Relaxed structures from a DFT study of CH2NH adsorbed on Mo(321)

They can include metastable forms and reference structures, such as a clean host or a free molecule. Learned potentials proposed many of the starting structures, and made any amorphous part.

A slab (CH3Mo66N), relaxed in rev-vdW-DF2 with the first 30 atoms held:
71
Lattice="9.9571 0 0 -1.9914 11.1768 0 0 0 25" pbc="T T F"
Mo 0 0 6
Mo 7.966 1.863 6
Mo 5.974 3.726 6
Mo 3.983 5.588 6
Mo 1.991 7.451 6
Mo 0 9.314 6
Mo 2.987 0.532 6.841
Mo 0.996 2.395 6.841
Mo 8.961 4.258 6.841
Mo 6.97 6.121 6.841
Mo 4.978 7.983 6.841
Mo 2.987 9.846 6.841
Mo 5.974 1.065 7.683
Mo 3.983 2.927 7.683
Mo 1.991 4.79 7.683
Mo 0 6.653 7.683
Mo 7.966 8.516 7.683
Mo 5.974 10.379 7.683
Mo 8.961 1.597 8.525
Mo 6.97 3.46 8.525
Mo 4.978 5.322 8.525
Mo 2.987 7.185 8.525
Mo 0.996 9.048 8.525
Mo -0.996 10.911 8.525
Mo 3.983 0.266 9.366
Mo 1.991 2.129 9.366
Mo 0 3.992 9.366
Mo 7.966 5.854 9.366
Mo 5.974 7.717 9.366
Mo 3.983 9.58 9.366
Mo 6.986 0.785 10.222
Mo 5.002 2.662 10.213
Mo 3.01 4.524 10.216
Mo 1.02 6.382 10.216
Mo -0.974 8.246 10.219
Mo 6.989 10.102 10.217
Mo 0.034 1.299 11.07
Mo 8.002 3.165 11.07
Mo 6.016 5.029 11.066
Mo 4.021 6.907 11.073
Mo 2.024 8.75 11.058
Mo 0.033 10.62 11.07
Mo 3.025 1.859 11.895
Mo 1.033 3.705 11.9
Mo -0.952 5.569 11.906
Mo 7.015 7.436 11.895
Mo 4.998 9.316 11.924
Mo 2.992 11.171 11.873
Mo 7.999 0.504 12.773
Mo 6.004 2.353 12.772
Mo 4.011 4.242 12.769
Mo 2.03 6.112 12.777
Mo 0.029 7.975 12.77
Mo 7.99 9.824 12.782
Mo 0.966 1.102 13.485
Mo 8.932 2.938 13.475
Mo 6.946 4.814 13.483
Mo 4.985 6.677 13.475
Mo 2.994 8.539 13.526
Mo 0.973 10.438 13.454
Mo 3.987 1.574 14.232
Mo 1.964 3.437 14.217
Mo -0.012 5.29 14.211
Mo 7.949 7.152 14.23
Mo 5.964 8.981 14.283
Mo 3.88 10.899 14.336
H 3.261 8.2 15.738
C 3.425 9.308 15.832
N 4.803 9.694 15.905
H 2.764 9.717 16.609
H 5.091 10.188 16.756

A slab (CH3Mo66N), relaxed in rev-vdW-DF2 with the first 30 atoms held:
71
Lattice="9.9571 0 0 -1.9914 11.1768 0 0 0 25" pbc="T T F"
Mo 0 0 6
Mo 7.966 1.863 6
Mo 5.974 3.726 6
Mo 3.983 5.588 6
Mo 1.991 7.451 6
Mo 0 9.314 6
Mo 2.987 0.532 6.841
Mo 0.996 2.395 6.841
Mo 8.961 4.258 6.841
Mo 6.97 6.121 6.841
Mo 4.978 7.983 6.841
Mo 2.987 9.846 6.841
Mo 5.974 1.065 7.683
Mo 3.983 2.927 7.683
Mo 1.991 4.79 7.683
Mo 0 6.653 7.683
Mo 7.966 8.516 7.683
Mo 5.974 10.379 7.683
Mo 8.961 1.597 8.525
Mo 6.97 3.46 8.525
Mo 4.978 5.322 8.525
Mo 2.987 7.185 8.525
Mo 0.996 9.048 8.525
Mo -0.996 10.911 8.525
Mo 3.983 0.266 9.366
Mo 1.991 2.129 9.366
Mo 0 3.992 9.366
Mo 7.966 5.854 9.366
Mo 5.974 7.717 9.366
Mo 3.983 9.58 9.366
Mo 6.994 0.794 10.218
Mo 4.999 2.657 10.216
Mo 3.007 4.517 10.213
Mo 1.012 6.38 10.216
Mo -0.977 8.238 10.225
Mo 6.992 10.111 10.22
Mo 5.994 5.04 11.027
Mo 0.033 1.315 11.084
Mo 8.009 3.176 11.084
Mo 4.021 6.897 11.066
Mo 2.031 8.761 11.069
Mo 0.036 10.615 11.071
Mo 3.021 1.836 11.908
Mo 1.038 3.7 11.895
Mo -0.966 5.58 11.904
Mo 6.991 7.439 11.897
Mo 5.025 9.302 11.906
Mo 3.027 11.155 11.901
Mo 7.991 0.536 12.786
Mo 5.988 2.379 12.755
Mo 4.008 4.246 12.761
Mo 2.05 6.114 12.759
Mo 0.018 7.949 12.795
Mo 7.996 9.814 12.784
Mo 0.968 1.102 13.489
Mo 6.922 4.791 13.472
Mo 4.988 6.693 13.47
Mo 2.961 8.555 13.485
Mo 0.964 10.384 13.482
Mo 8.931 2.981 13.56
Mo 3.962 1.562 14.21
Mo 1.97 3.464 14.224
Mo 0.015 5.272 14.237
Mo 5.992 9.015 14.244
Mo 3.956 10.891 14.216
Mo 7.922 7.2 14.319
H 6.855 4.415 15.545
C 7.998 4.39 15.488
N 8.577 5.7 15.774
H 8.29 3.586 16.186
H 8.81 5.881 16.756

A slab (CH3Mo66N), relaxed in rev-vdW-DF2 with the first 30 atoms held:
71
Lattice="9.9571 0 0 -1.9914 11.1768 0 0 0 25" pbc="T T F"
Mo 0 0 6
Mo 7.966 1.863 6
Mo 5.974 3.726 6
Mo 3.983 5.588 6
Mo 1.991 7.451 6
Mo 0 9.314 6
Mo 2.987 0.532 6.841
Mo 0.996 2.395 6.841
Mo 8.961 4.258 6.841
Mo 6.97 6.121 6.841
Mo 4.978 7.983 6.841
Mo 2.987 9.846 6.841
Mo 5.974 1.065 7.683
Mo 3.983 2.927 7.683
Mo 1.991 4.79 7.683
Mo 0 6.653 7.683
Mo 7.966 8.516 7.683
Mo 5.974 10.379 7.683
Mo 8.961 1.597 8.525
Mo 6.97 3.46 8.525
Mo 4.978 5.322 8.525
Mo 2.987 7.185 8.525
Mo 0.996 9.048 8.525
Mo -0.996 10.911 8.525
Mo 3.983 0.266 9.366
Mo 1.991 2.129 9.366
Mo 0 3.992 9.366
Mo 7.966 5.854 9.366
Mo 5.974 7.717 9.366
Mo 3.983 9.58 9.366
Mo 6.989 0.794 10.221
Mo 5.002 2.657 10.211
Mo 3.009 4.514 10.218
Mo 1.023 6.375 10.212
Mo -0.977 8.245 10.206
Mo 6.986 10.107 10.2
Mo 0.039 1.302 11.074
Mo 8.007 3.168 11.067
Mo 6.019 5.03 11.073
Mo 4.027 6.897 11.076
Mo 2.036 8.766 11.075
Mo 0.036 10.619 11.085
Mo 3.027 1.818 11.92
Mo 1.035 3.694 11.902
Mo -0.956 5.554 11.905
Mo 7.007 7.432 11.905
Mo 5.013 9.3 11.898
Mo 3.033 11.159 11.896
Mo 0.054 7.93 12.729
Mo 7.967 9.834 12.729
Mo 7.986 0.537 12.754
Mo 5.996 2.396 12.783
Mo 4.013 4.246 12.763
Mo 2.032 6.1 12.777
Mo 8.945 2.935 13.487
Mo 6.958 4.807 13.492
Mo 4.986 6.689 13.486
Mo 2.959 8.553 13.499
Mo 0.986 1.09 13.569
Mo 0.925 10.338 13.564
Mo 3.994 1.587 14.224
Mo 1.983 3.424 14.215
Mo -0.022 5.304 14.232
Mo 8.03 7.194 14.213
Mo 5.933 9.087 14.224
Mo 3.951 10.897 14.219
N -0.772 10.585 14.942
C 8.14 9.54 15.106
H -1.341 8.663 15.662
H 7.358 9.935 15.813
H -0.504 10.964 15.863

A slab (CH3Mo66N), relaxed in rev-vdW-DF2 with the first 30 atoms held:
71
Lattice="9.9571 0 0 -1.9914 11.1768 0 0 0 25" pbc="T T F"
Mo 0 0 6
Mo 7.966 1.863 6
Mo 5.974 3.726 6
Mo 3.983 5.588 6
Mo 1.991 7.451 6
Mo 0 9.314 6
Mo 2.987 0.532 6.841
Mo 0.996 2.395 6.841
Mo 8.961 4.258 6.841
Mo 6.97 6.121 6.841
Mo 4.978 7.983 6.841
Mo 2.987 9.846 6.841
Mo 5.974 1.065 7.683
Mo 3.983 2.927 7.683
Mo 1.991 4.79 7.683
Mo 0 6.653 7.683
Mo 7.966 8.516 7.683
Mo 5.974 10.379 7.683
Mo 8.961 1.597 8.525
Mo 6.97 3.46 8.525
Mo 4.978 5.322 8.525
Mo 2.987 7.185 8.525
Mo 0.996 9.048 8.525
Mo -0.996 10.911 8.525
Mo 3.983 0.266 9.366
Mo 1.991 2.129 9.366
Mo 0 3.992 9.366
Mo 7.966 5.854 9.366
Mo 5.974 7.717 9.366
Mo 3.983 9.58 9.366
Mo 6.997 0.784 10.212
Mo 4.992 2.651 10.204
Mo 2.994 4.517 10.187
Mo 1.015 6.384 10.222
Mo -0.975 8.243 10.218
Mo 6.992 10.104 10.221
Mo 0.049 1.308 11.078
Mo 8.008 3.17 11.066
Mo 6.008 5.028 11.062
Mo 4.022 6.888 11.077
Mo 2.026 8.756 11.07
Mo 0.042 10.622 11.079
Mo 3.025 1.856 11.923
Mo 1.025 3.72 11.885
Mo -0.96 5.568 11.905
Mo 7.001 7.41 11.919
Mo 5.013 9.279 11.912
Mo 3.023 11.137 11.904
Mo 6.02 2.333 12.729
Mo 4.015 4.271 12.717
Mo 8.004 0.508 12.78
Mo 1.992 6.109 12.758
Mo 0.007 7.986 12.788
Mo 7.991 9.828 12.767
Mo 1.01 1.112 13.502
Mo 8.949 2.945 13.486
Mo 6.905 4.745 13.51
Mo 4.914 6.667 13.535
Mo 2.945 8.532 13.492
Mo 0.982 10.4 13.492
Mo 4.058 1.654 14.238
Mo -0.017 5.293 14.224
Mo 7.926 7.171 14.22
Mo 5.952 9.005 14.221
Mo 3.958 10.891 14.231
Mo 1.951 3.485 14.273
C 4.787 4.642 14.916
N 3.85 3.556 15.338
H 5.829 4.365 15.303
H 4.53 5.587 15.483
H 3.784 3.518 16.367

A slab (CH3Mo66N), relaxed in rev-vdW-DF2 with the first 30 atoms held:
71
Lattice="9.9571 0 0 -1.9914 11.1768 0 0 0 25" pbc="T T F"
Mo 0 0 6
Mo 7.966 1.863 6
Mo 5.974 3.726 6
Mo 3.983 5.588 6
Mo 1.991 7.451 6
Mo 0 9.314 6
Mo 2.987 0.532 6.841
Mo 0.996 2.395 6.841
Mo 8.961 4.258 6.841
Mo 6.97 6.121 6.841
Mo 4.978 7.983 6.841
Mo 2.987 9.846 6.841
Mo 5.974 1.065 7.683
Mo 3.983 2.927 7.683
Mo 1.991 4.79 7.683
Mo 0 6.653 7.683
Mo 7.966 8.516 7.683
Mo 5.974 10.379 7.683
Mo 8.961 1.597 8.525
Mo 6.97 3.46 8.525
Mo 4.978 5.322 8.525
Mo 2.987 7.185 8.525
Mo 0.996 9.048 8.525
Mo -0.996 10.911 8.525
Mo 3.983 0.266 9.366
Mo 1.991 2.129 9.366
Mo 0 3.992 9.366
Mo 7.966 5.854 9.366
Mo 5.974 7.717 9.366
Mo 3.983 9.58 9.366
Mo 6.992 0.788 10.216
Mo 5.003 2.652 10.218
Mo 3.009 4.517 10.218
Mo 1.007 6.374 10.212
Mo -0.973 8.239 10.222
Mo 6.992 10.099 10.217
Mo 3.999 6.887 11.024
Mo 0.038 1.302 11.068
Mo 8 3.179 11.072
Mo 6.008 5.031 11.082
Mo 2.031 8.749 11.074
Mo 0.04 10.623 11.067
Mo 3.029 1.838 11.9
Mo 1.039 3.7 11.903
Mo -0.954 5.576 11.919
Mo 7.001 7.419 11.906
Mo 5.011 9.278 11.907
Mo 3.035 11.152 11.903
Mo 8.003 0.509 12.771
Mo 6.008 2.377 12.783
Mo 4.027 4.256 12.768
Mo 2.025 6.102 12.769
Mo 0.043 7.987 12.774
Mo 7.991 9.823 12.78
Mo 0.968 1.075 13.486
Mo 8.95 2.95 13.488
Mo 4.918 6.673 13.521
Mo 2.971 8.543 13.487
Mo 0.967 10.409 13.485
Mo 6.986 4.749 13.556
Mo 3.947 1.569 14.217
Mo 1.99 3.421 14.213
Mo 0.017 5.304 14.217
Mo 7.914 7.125 14.246
Mo 5.952 9.046 14.236
Mo 3.984 10.868 14.222
N 5.874 7.028 15.453
H 6.24 4.891 15.587
C 6.776 5.89 15.666
H 5.459 7.392 16.321
H 7.28 5.882 16.647
